Relaxed surfaces of Ga3AlO6 (P21/m)

Miller indices refer to the conventional cell with roughly a = 12.1 Å, b = 3.0 Å, c = 5.7 Å, beta = 103.8°. A slab's termination, or an adsorbate's site, needn't be the most stable one. Unless it was free, the lattice is the bulk crystal's, which may come from another functional.

A (100) slab (2 Al, 6 Ga and 12 O atoms), relaxed in r2SCAN:
20
Lattice="3.0123 0 0 0 5.7581 0 0 0 23.942" pbc="T T F"
O 2.259 0.929 6.999
O 2.259 3.412 7.021
Ga 0.753 2.167 7.297
Ga 2.259 5.055 7.871
O 0.753 5.072 8.93
O 0.753 2.142 9.215
Al 2.259 2.172 10.147
O 2.259 3.741 10.943
Ga 0.753 4.969 10.87
O 2.259 0.625 11.054
O 0.753 5.147 12.888
O 0.753 2.031 12.999
Ga 2.259 0.803 13.072
Al 0.753 3.6 13.795
O 2.259 3.63 14.727
O 2.259 0.7 15.012
Ga 0.753 0.717 16.071
Ga 2.259 3.605 16.645
O 0.753 2.36 16.921
O 0.753 4.843 16.943

A (100) slab with H added as an adsorbate (4 Al, 12 Ga, 1 H and 24 O atoms, net moment 0.3 μB), relaxed in r2SCAN with the first 26 atoms held:
41
Lattice="-6.0245 0 0 -3.0123 -5.7581 0 0 0 23.942" pbc="T T F"
O -6.778 -4.829 5.749
O -3.765 -4.829 5.749
O -6.778 -2.346 5.771
O -3.765 -2.346 5.771
Ga -5.271 -3.591 6.047
Ga -2.259 -3.591 6.047
Ga -3.765 -0.703 6.621
Ga -0.753 -0.703 6.621
O -5.271 -0.686 7.68
O -2.259 -0.686 7.68
O -5.271 -3.616 7.965
O -2.259 -3.616 7.965
Al -6.778 -3.586 8.897
Al -3.765 -3.586 8.897
Ga -5.271 -0.789 9.62
Ga -2.259 -0.789 9.62
O -6.778 -2.017 9.693
O -3.765 -2.017 9.693
O -6.778 -5.133 9.804
O -3.765 -5.133 9.804
O -5.271 -0.611 11.638
O -2.259 -0.611 11.638
O -5.271 -3.727 11.749
O -2.259 -3.727 11.749
Ga -6.778 -4.955 11.822
Ga -3.765 -4.955 11.822
Al -2.259 -2.162 12.546
Al -5.271 -2.148 12.541
O -6.778 -2.129 13.512
O -3.765 -2.129 13.513
O -6.799 -5.087 13.759
O -3.744 -5.086 13.759
Ga -5.272 -4.972 14.73
Ga -8.284 -5.05 14.877
Ga -6.719 -2.227 15.444
Ga -3.824 -2.227 15.443
O -2.259 -3.35 15.694
O -5.271 -3.464 15.757
O -5.271 -0.94 15.757
O -2.263 -0.778 15.866
H -2.261 -0.526 16.807
